Relaxed structures from a DFT study of the 180° domain wall on (11-20) in wurtzite Al0.875La0.125N

They can include metastable forms and reference structures, such as a clean host or a free molecule. Learned potentials proposed many of the starting structures, and made any amorphous part.

The alloy with the wall at one place (105 Al, 15 La and 120 N atoms), relaxed in r2SCAN+rVV10:
240
Lattice="10.2676 0 0 0 11.1219 0 -0.1149 3.0201 24.1389" pbc="T T T"
N 0.546 10.265 0.592
N 2.696 3.096 0.662
La 5.1 3.21 0.708
Al 10.016 3.126 0.822
N 0.222 4.915 0.822
Al 10.187 8.566 0.773
N 3.051 8.678 0.78
Al 4.896 8.654 0.831
Al 2.41 10.432 0.761
N 5.46 10.446 0.85
N 7.991 3.016 0.889
Al 2.185 4.923 0.929
Al 7.655 4.968 0.919
N 5.803 5.364 0.973
Al 7.365 10.502 0.991
N 8.308 8.877 1.303
N 0.613 7.513 2.13
N 2.878 0.377 2.343
Al 2.453 7.685 2.265
La 10.061 0.347 2.388
Al 2.327 2.246 2.35
Al 10.084 5.843 2.412
N 5.493 7.762 2.36
N 7.727 0.33 2.539
Al 7.381 2.157 2.544
N 0.462 2.545 2.458
N 2.994 5.8 2.477
Al 4.924 5.945 2.454
N 8.174 5.965 2.501
Al 7.37 7.756 2.519
Al 4.853 11.395 2.461
N 5.507 2.007 2.63
N 3.029 8.792 3.723
N 5.539 4.841 3.863
Al 4.943 8.641 3.929
N 2.934 3.03 3.997
Al 4.862 3.054 4.001
N 8.112 3.134 4.019
Al 7.457 4.943 4
La 9.912 8.609 3.98
Al 2.475 10.592 4.046
Al 10.049 3.224 4.08
Al 2.353 4.841 4.054
N 0.402 5.065 4.109
N 7.599 8.706 4.137
N 5.326 10.511 4.12
Al 7.226 10.559 4.127
N 0.635 10.633 4.379
N 5.4 7.454 5.388
N 5.5 2.195 5.515
Al 4.951 5.634 5.461
Al 2.296 2.171 5.628
Al 7.438 2.212 5.573
N 7.995 5.852 5.582
La 2.297 7.668 5.646
N 8.078 11.501 5.591
Al 4.856 11.582 5.623
N 0.37 2.247 5.66
N 3.055 5.471 5.7
Al 9.87 5.824 5.728
Al 7.324 7.661 5.659
N 2.953 11.468 5.732
Al 10.014 11.549 5.733
N 0.002 7.6 6.015
N 5.67 4.713 6.905
Al 4.853 3.053 7.047
N 8.094 3.075 7.127
N 0.232 4.892 7.247
Al 7.497 4.897 7.169
N 7.862 8.79 7.24
La 4.864 8.871 7.218
Al 7.479 10.694 7.248
N 5.629 10.931 7.194
N 2.889 3.086 7.254
Al 9.968 3.09 7.261
Al 2.128 4.837 7.252
Al 2.113 10.658 7.348
Al 9.816 8.758 7.388
N 0.186 10.643 7.361
N 2.531 8.877 7.595
N 5.453 2.145 8.52
Al 7.334 2.257 8.634
La 4.757 5.971 8.62
N 8.031 5.984 8.708
Al 2.264 2.212 8.813
Al 10.059 5.961 8.82
N 2.861 11.566 8.839
Al 4.811 11.575 8.763
N 0.33 2.245 8.878
N 2.273 5.965 8.851
Al 7.538 7.811 8.868
N 8 11.592 8.874
Al 9.912 11.595 8.912
Al 1.92 7.835 8.962
N 0.005 7.869 8.998
N 5.67 7.905 9.041
N 7.474 3.416 10.083
Al 8.082 5.105 10.396
Al 2.933 10.499 10.442
N 4.867 10.537 10.402
La 5.11 3.214 10.503
Al 0.551 3.287 10.485
N 2.441 3.275 10.454
N 7.589 8.742 10.522
Al 8.022 10.527 10.496
N 10.026 5.024 10.561
Al 2.674 5.199 10.592
Al 0.213 8.816 10.63
N 2.165 8.762 10.582
Al 5.628 8.826 10.597
N 9.951 10.659 10.586
N 4.516 5.392 10.771
La 8.295 2.181 11.812
N 7.224 11.285 12.03
N 2.325 11.361 11.989
N 0.403 2.264 12.126
Al 0.27 6.023 12.139
N 7.409 5.955 12.076
Al 5.409 6.188 12.145
Al 8.041 7.825 12.074
Al 2.887 7.874 12.082
N 4.823 7.984 12.085
Al 0.492 11.437 12.103
Al 5.341 11.356 12.077
N 4.525 1.876 12.225
Al 2.607 2.158 12.162
N 2.139 6.087 12.154
N 9.943 7.837 12.173
N 7.294 8.826 13.481
Al 2.919 10.619 13.612
Al 7.978 10.565 13.604
N 9.927 10.593 13.633
Al 8.093 4.966 13.698
N 10.017 5.066 13.723
Al 2.842 5.165 13.668
N 4.684 5.413 13.671
Al 0.415 8.763 13.687
N 2.343 8.776 13.69
Al 5.41 8.789 13.672
N 4.824 10.569 13.736
Al 0.456 3.246 13.784
N 7.726 3.152 13.79
N 2.409 3.311 13.774
La 5.366 3.198 13.87
N 2.114 11.723 14.908
Al 2.916 7.744 15.223
N -0.015 7.805 15.234
Al 0.278 11.567 15.171
Al 2.809 2.288 15.349
N 7.225 5.574 15.268
N 2.302 5.932 15.299
Al 0.415 5.971 15.293
Al 5.367 5.977 15.284
N 4.952 7.818 15.267
Al 5.516 11.405 15.302
N 7.493 11.497 15.276
Al 8.118 2.236 15.359
N 10.023 2.289 15.35
La 7.963 7.765 15.376
N 4.685 1.973 15.771
N 5.035 10.416 16.749
N 4.789 5.031 16.83
N 2.243 8.431 16.783
Al 0.418 8.66 16.849
N 10.156 10.564 16.824
Al 0.327 3.271 16.896
N 2.213 3.257 16.899
Al 7.967 4.947 16.89
Al 2.864 5.05 16.886
N 9.922 5.088 16.862
Al 5.442 8.675 16.892
Al 8.197 10.621 16.911
La 2.751 10.668 16.919
N 7.351 3.119 16.956
Al 5.367 3.249 17.013
N 7.322 8.947 17.323
N 4.684 7.649 18.261
Al 5.407 5.941 18.403
Al 2.8 7.735 18.368
N 10.015 7.788 18.418
Al 8.163 2.409 18.521
N 10.019 2.485 18.51
N 2.229 5.908 18.514
Al 0.306 5.959 18.481
N 7.383 6.027 18.457
N 8.053 11.643 18.455
Al 0.161 11.705 18.548
La 5.641 11.749 18.51
Al 2.769 2.486 18.576
N 4.647 2.715 18.631
Al 8.154 7.84 18.574
N 2.071 11.903 18.748
N 2.139 8.983 19.679
N 7.361 3.325 20.042
Al 0.237 8.829 19.998
Al 0.33 3.303 20.112
Al 2.869 5.05 20.101
Al 8.02 5.112 20.06
N 9.925 5.111 20.09
N 4.84 5.237 20.099
La 5.571 8.693 20.126
Al 8.268 10.69 20.071
Al 2.647 10.793 20.113
N 2.225 3.296 20.172
Al 5.401 3.401 20.164
N 7.95 8.789 20.207
N 10.117 10.709 20.181
N 4.501 10.706 20.264
N 7.196 11.762 21.22
Al 5.296 11.67 21.61
Al 7.976 13.513 21.575
N 2.131 5.726 21.678
Al 0.289 5.916 21.727
Al 5.557 5.909 21.735
N 7.507 5.956 21.704
La 2.754 7.928 21.726
Al 0.368 11.655 21.744
Al 2.883 13.472 21.687
N 4.802 13.46 21.669
N 9.92 13.465 21.652
N -0.056 7.836 21.759
Al 8.269 7.78 21.782
N 2.259 11.65 21.793
N 5.046 7.625 22.193
N 4.773 4.843 23.022
Al 0.383 3.219 23.202
N 2.31 3.232 23.24
Al 5.441 3.166 23.243
Al 2.85 4.985 23.211
N 10.04 10.724 23.249
N 7.401 3.173 23.293
Al 8.045 5.008 23.313
N 7.601 8.604 23.287
N 4.986 10.707 23.252
Al 2.906 10.759 23.326
La 7.709 10.889 23.349
N 9.949 5.023 23.357
Al 0.284 8.95 23.365
Al 5.629 8.863 23.382
N 2.186 9.089 23.615

The alloy with the wall at one place (105 Al, 15 La and 120 N atoms), relaxed in r2SCAN+rVV10:
240
Lattice="10.2676 0 0 0 11.1219 0 -0.1149 3.0201 24.1389" pbc="T T T"
N 0.546 10.268 0.59
N 2.689 3.107 0.656
La 5.09 3.206 0.725
Al 10.01 3.139 0.813
N 0.21 4.928 0.817
Al 10.182 8.572 0.768
N 3.044 8.686 0.777
Al 4.887 8.663 0.835
Al 2.409 10.441 0.762
N 7.983 3.017 0.888
Al 2.177 4.934 0.925
Al 7.645 4.97 0.922
N 5.452 10.457 0.861
N 5.792 5.361 0.986
Al 7.357 10.506 0.998
N 8.302 8.883 1.305
N 0.606 7.521 2.126
N 2.879 0.394 2.337
Al 2.445 7.697 2.264
La 10.049 0.373 2.366
Al 2.322 2.259 2.352
N 0.459 2.564 2.446
Al 10.069 5.856 2.411
N 5.48 7.772 2.364
N 7.714 0.339 2.543
N 2.982 5.81 2.47
Al 4.914 5.952 2.471
N 8.159 5.975 2.502
Al 7.356 7.766 2.522
Al 4.847 11.414 2.478
Al 7.371 2.167 2.55
N 5.5 2.028 2.67
N 3.02 8.814 3.718
N 5.522 4.869 3.902
Al 4.932 8.662 3.933
N 2.926 3.042 3.998
Al 4.848 3.084 4.04
N 8.098 3.148 4.013
Al 2.333 4.849 4.041
Al 7.438 4.957 4.004
La 9.896 8.653 3.951
Al 2.468 10.617 4.043
Al 10.038 3.238 4.063
N 0.381 5.073 4.101
N 7.58 8.723 4.135
N 5.313 10.538 4.147
Al 7.212 10.575 4.133
N 0.629 10.672 4.349
N 5.381 7.485 5.39
Al 4.909 5.67 5.506
Al 2.298 2.205 5.641
N 5.48 2.248 5.582
Al 7.417 2.229 5.57
N 0.365 2.273 5.631
N 7.97 5.861 5.59
La 2.265 7.667 5.622
N 8.065 11.521 5.59
N 3.02 5.473 5.671
Al 9.854 5.83 5.721
Al 7.314 7.677 5.656
N 2.944 11.502 5.73
Al 4.844 11.623 5.652
Al 10.011 11.569 5.717
N 10.225 7.614 5.963
N 5.597 4.806 6.996
N 8.055 3.116 7.092
Al 4.882 3.089 7.159
Al 9.935 3.111 7.206
Al 7.447 4.928 7.163
N 7.837 8.796 7.241
La 4.854 8.893 7.209
Al 7.47 10.716 7.245
N 5.617 11.002 7.237
N 2.896 3.09 7.31
N 0.223 4.923 7.269
Al 2.159 4.867 7.258
N 0.183 10.621 7.309
Al 2.127 10.684 7.327
Al 9.828 8.755 7.357
N 2.525 8.904 7.537
N 0.244 2.157 8.733
N 5.572 2.283 8.724
Al 7.478 2.309 8.689
N 7.918 6.01 8.746
Al 2.106 2.198 8.805
N 2.456 5.98 8.8
Al 9.886 5.983 8.813
Al 4.884 11.646 8.836
La 4.866 5.895 8.904
N 0.103 7.841 8.942
Al 2.006 7.858 8.95
Al 7.46 7.86 8.875
N 8.002 11.544 8.904
Al 9.902 11.505 8.893
N 2.901 11.59 8.877
N 5.622 7.992 9.12
N 8.265 3.424 10.002
Al 10.193 3.242 10.319
Al 1.946 5.133 10.432
Al 7.354 10.486 10.405
N 0.337 10.56 10.419
Al 2.246 10.599 10.406
N 5.402 10.641 10.439
N 2.108 3.21 10.46
Al 7.59 5.13 10.457
N 0.099 5.176 10.482
N 8.009 8.71 10.452
N 2.841 8.76 10.463
Al 4.765 8.834 10.519
Al 9.899 8.759 10.521
La 4.512 3.15 10.629
N 5.75 5.065 10.91
La 7.648 2.218 11.831
N 2.802 5.98 11.896
N 8.146 11.162 11.929
Al 2.259 7.814 11.989
Al 7.268 7.839 11.961
N 0.33 7.853 12.042
N 5.315 7.884 12.028
Al 10.005 11.369 12.02
N 2.77 11.551 11.954
N 0.073 2.16 12.122
Al 4.775 6.121 12.114
N 8.044 6.086 12.131
Al 9.943 6.094 12.069
Al 4.728 11.427 12.054
Al 1.979 2.2 12.16
N 5.363 1.954 12.28
N 7.281 8.896 13.506
N 2.521 3.213 13.648
Al 2.811 5.052 13.639
Al 8.099 10.522 13.646
Al 2.864 10.605 13.628
N 10.11 5.091 13.714
N 2.412 8.746 13.664
Al 0.493 8.751 13.713
Al 5.397 8.809 13.671
N 10.028 10.488 13.735
N 4.776 10.56 13.722
Al 10.073 3.163 13.769
Al 8.182 5.061 13.754
N 4.651 5.388 13.761
N 8.073 3.223 13.91
La 5.521 3.329 14.058
N 2.135 11.682 14.94
Al 2.948 7.719 15.199
N 0.009 7.772 15.22
Al 0.323 11.517 15.213
Al 2.803 2.275 15.271
N 7.206 5.573 15.273
Al 0.454 5.944 15.282
N 2.322 5.905 15.262
Al 5.36 6.016 15.316
N 4.956 7.832 15.262
La 7.988 7.772 15.321
Al 5.517 11.408 15.261
N 7.501 11.493 15.255
N 10.03 2.197 15.441
Al 8.146 2.178 15.463
N 4.683 13.08 15.779
N 5.08 10.414 16.727
N 4.798 5.023 16.839
N 9.925 5.061 16.85
N 2.259 8.41 16.757
Al 0.434 8.637 16.845
Al 0.352 3.248 16.902
N 2.232 3.243 16.869
Al 7.968 4.938 16.894
Al 2.87 5.035 16.867
Al 5.471 8.672 16.884
N 10.165 10.531 16.854
La 2.794 10.649 16.937
Al 8.205 10.597 16.915
N 7.328 3.109 16.973
Al 5.336 3.232 17.051
N 7.351 8.917 17.293
N 4.699 7.648 18.252
Al 5.414 5.936 18.411
Al 2.809 7.723 18.352
N 10.024 7.768 18.413
N 8.046 11.633 18.449
Al 8.164 2.4 18.537
N 10.022 2.474 18.519
Al 0.31 5.941 18.472
N 2.235 5.895 18.497
N 7.387 6.012 18.458
Al 0.172 11.689 18.547
La 5.641 11.74 18.502
Al 2.763 2.479 18.568
Al 8.162 7.822 18.562
N 4.636 2.702 18.656
N 2.073 11.896 18.746
N 2.143 8.976 19.663
N 7.359 3.319 20.05
Al 0.24 8.821 19.988
Al 0.329 3.297 20.116
Al 2.868 5.045 20.095
Al 8.02 5.106 20.064
N 9.925 5.104 20.087
N 4.84 5.235 20.103
La 5.57 8.684 20.134
Al 8.268 10.682 20.07
Al 2.646 10.789 20.113
N 2.223 3.292 20.167
Al 5.399 3.396 20.178
N 7.947 8.78 20.194
N 10.117 10.701 20.18
N 4.501 10.699 20.262
N 7.196 11.755 21.22
Al 5.294 11.666 21.609
Al 7.975 13.508 21.582
N 2.13 5.726 21.67
Al 0.286 5.915 21.723
Al 5.553 5.908 21.743
N 7.503 5.956 21.703
La 2.747 7.93 21.724
Al 0.364 11.652 21.742
Al 2.88 13.471 21.686
N 4.799 13.457 21.679
N 9.917 13.462 21.655
N -0.06 7.835 21.755
Al 8.266 7.779 21.78
N 2.255 11.649 21.79
N 5.036 7.623 22.2
N 4.771 4.845 23.029
Al 0.381 3.22 23.2
N 2.307 3.236 23.236
Al 2.847 4.99 23.209
N 10.028 10.728 23.245
Al 5.435 3.167 23.251
N 7.396 3.172 23.297
Al 8.039 5.008 23.314
N 7.588 8.601 23.285
N 4.98 10.708 23.255
Al 2.902 10.763 23.326
N 9.943 5.026 23.354
Al 5.616 8.861 23.392
Al 0.278 8.956 23.36
La 7.697 10.888 23.357
N 2.177 9.096 23.608

The alloy with the wall at one place (105 Al, 15 La and 120 N atoms), relaxed in r2SCAN+rVV10:
240
Lattice="10.2676 0 0 0 11.1219 0 -0.1149 3.0201 24.1389" pbc="T T T"
N 0.551 10.264 0.593
N 2.697 3.102 0.666
La 5.096 3.205 0.724
Al 10.019 3.138 0.821
N 0.222 4.924 0.822
Al 10.187 8.568 0.769
N 3.049 8.68 0.779
Al 4.892 8.657 0.832
Al 2.414 10.436 0.764
N 7.992 3.018 0.898
Al 2.187 4.928 0.928
Al 7.646 4.968 0.931
N 5.457 10.448 0.86
N 5.793 5.359 0.988
Al 7.362 10.501 0.997
N 8.307 8.878 1.305
N 0.613 7.517 2.128
N 2.886 0.386 2.341
Al 2.451 7.691 2.266
La 10.055 0.369 2.367
Al 2.331 2.251 2.357
N 0.47 2.558 2.45
Al 10.08 5.85 2.413
N 5.487 7.765 2.361
N 7.72 0.332 2.542
Al 7.378 2.16 2.549
N 2.989 5.805 2.479
Al 4.918 5.947 2.471
N 8.168 5.97 2.505
Al 7.364 7.759 2.519
Al 4.854 11.404 2.473
N 5.507 2.017 2.66
N 3.028 8.803 3.724
N 5.533 4.855 3.893
Al 4.942 8.652 3.929
N 2.936 3.033 4.006
Al 4.858 3.072 4.028
N 8.11 3.139 4.011
Al 2.342 4.84 4.05
Al 7.45 4.948 4.002
La 9.904 8.647 3.95
Al 2.477 10.607 4.043
Al 10.049 3.229 4.064
N 0.394 5.063 4.102
N 7.586 8.714 4.131
N 5.321 10.525 4.139
Al 7.221 10.565 4.127
N 0.64 10.665 4.346
N 5.393 7.466 5.386
Al 4.923 5.652 5.495
Al 2.31 2.19 5.648
N 5.493 2.227 5.56
Al 7.431 2.217 5.563
N 0.38 2.263 5.633
N 7.989 5.853 5.582
La 2.287 7.659 5.633
Al 7.325 7.665 5.648
N 8.079 11.511 5.583
Al 4.853 11.607 5.641
N 3.034 5.457 5.689
Al 9.872 5.822 5.717
N 2.954 11.487 5.737
Al 10.025 11.559 5.714
N -0.016 7.603 5.958
N 5.624 4.777 6.971
Al 4.903 3.066 7.128
N 8.073 3.105 7.082
Al 9.946 3.102 7.203
Al 7.47 4.915 7.151
N 7.855 8.786 7.222
La 4.871 8.888 7.2
Al 7.48 10.701 7.231
N 5.625 10.979 7.218
N 2.909 3.073 7.335
Al 2.167 4.848 7.275
N 0.239 4.913 7.268
Al 9.844 8.743 7.349
N 0.198 10.608 7.304
Al 2.138 10.667 7.337
N 2.546 8.888 7.562
N 0.231 2.148 8.736
N 5.601 2.232 8.656
Al 7.495 2.286 8.675
N 7.944 6.012 8.721
Al 2.083 2.173 8.817
La 4.872 5.946 8.819
N 2.462 5.952 8.837
Al 9.909 5.973 8.812
Al 4.891 11.615 8.829
N 0.122 7.829 8.931
Al 7.484 7.865 8.863
N 8.008 11.528 8.884
Al 9.901 11.49 8.884
N 2.897 11.576 8.897
Al 2.022 7.839 8.974
N 5.65 8.007 9.117
N 8.248 3.413 9.996
Al 10.176 3.232 10.334
La 4.492 3.205 10.422
Al 7.587 5.139 10.413
N 8.03 8.725 10.425
Al 7.348 10.5 10.389
N 0.313 10.565 10.421
Al 2.232 10.569 10.418
N 5.387 10.608 10.409
N 2.083 3.185 10.489
Al 1.958 5.124 10.47
N 0.107 5.165 10.482
N 2.844 8.72 10.499
Al 9.916 8.747 10.498
Al 4.792 8.817 10.527
N 5.737 5.107 10.795
La 7.572 2.312 11.863
N 5.268 1.932 12.018
N 2.864 5.943 12.003
N 0.339 7.812 12.036
Al 7.353 7.853 11.976
N 8.062 11.227 11.953
Al 4.688 11.369 12.037
Al 9.917 11.39 12.018
N 2.744 11.485 12.008
N 0.019 2.189 12.139
N 8.043 6.046 12.117
Al 9.914 6.026 12.096
Al 4.859 6.125 12.109
Al 2.249 7.812 12.07
N 5.409 7.937 12.08
Al 1.958 2.175 12.165
N 8.038 8.835 13.389
Al 9.947 8.738 13.539
Al 2.135 10.557 13.547
Al 7.368 10.552 13.523
N 0.252 5.035 13.612
Al 2.177 4.978 13.572
N 2.856 8.758 13.629
N 0.22 10.519 13.573
N 5.423 10.556 13.606
N 2.608 3.164 13.656
Al 7.386 5.171 13.696
N 5.478 5.414 13.651
Al 4.785 8.785 13.654
La 5.039 3.201 13.837
Al 9.881 3.256 13.751
N 7.939 3.387 13.935
N 2.114 11.704 15.005
N 2.347 5.881 15.236
Al 2.914 7.679 15.224
N 10.174 7.778 15.165
Al 0.258 11.562 15.19
Al 0.398 5.981 15.28
N 4.939 7.803 15.3
Al 5.514 11.425 15.301
N 7.484 11.523 15.299
N 9.952 2.248 15.401
Al 2.75 2.255 15.354
Al 5.437 6.004 15.373
La 7.836 7.912 15.44
Al 8.046 2.268 15.457
N 7.315 5.743 15.473
N 4.695 13.086 15.801
N 4.958 10.398 16.673
N 4.781 5.027 16.844
N 2.185 8.355 16.752
Al 0.369 8.622 16.791
N 10.118 10.532 16.815
N 2.207 3.249 16.884
Al 0.322 3.26 16.895
Al 2.859 5.038 16.867
N 9.957 5.075 16.866
Al 5.379 8.681 16.927
La 2.701 10.605 16.95
Al 8.19 10.652 16.942
N 7.336 3.162 17.018
Al 5.369 3.254 17.032
Al 8.018 4.988 16.97
N 7.23 9.03 17.451
N 4.646 7.645 18.285
Al 5.4 5.941 18.43
Al 2.763 7.716 18.364
N 9.987 7.785 18.4
N 10.014 2.498 18.523
N 2.222 5.891 18.51
Al 0.306 5.956 18.485
N 7.376 6.049 18.523
La 5.624 11.726 18.45
N 8.047 11.675 18.477
Al 8.154 2.432 18.564
Al 2.767 2.482 18.576
N 4.647 2.703 18.644
Al 8.133 7.858 18.613
Al 0.145 11.719 18.566
N 2.053 11.909 18.751
N 2.116 8.991 19.655
Al 0.214 8.838 19.989
Al 0.331 3.309 20.122
N 7.36 3.341 20.078
Al 2.868 5.046 20.105
Al 8.017 5.126 20.1
N 9.924 5.117 20.101
N 4.834 5.23 20.114
La 5.58 8.695 20.137
Al 8.256 10.706 20.087
Al 2.641 10.799 20.11
N 2.225 3.295 20.174
Al 5.4 3.392 20.176
N 7.96 8.803 20.245
N 4.502 10.713 20.242
N 10.106 10.719 20.186
N 7.194 11.774 21.236
Al 5.295 11.674 21.599
Al 7.976 13.52 21.597
N 2.134 5.732 21.68
Al 0.291 5.921 21.735
N 7.502 5.966 21.734
La 2.747 7.938 21.712
Al 0.366 11.659 21.748
Al 2.882 13.474 21.691
N 4.797 13.46 21.682
N 9.921 13.469 21.66
Al 5.551 5.91 21.75
N -0.054 7.839 21.765
Al 8.271 7.784 21.808
N 2.258 11.649 21.792
N 5.034 7.627 22.202
N 4.772 4.843 23.035
Al 0.386 3.222 23.206
N 2.31 3.237 23.242
Al 2.851 4.991 23.215
N 4.982 10.706 23.248
N 10.036 10.726 23.248
Al 5.438 3.167 23.253
N 7.4 3.177 23.309
Al 8.043 5.011 23.33
N 7.59 8.603 23.305
Al 2.908 10.76 23.326
N 9.949 5.027 23.364
Al 5.618 8.86 23.395
Al 0.289 8.955 23.366
La 7.701 10.886 23.355
N 2.189 9.09 23.61
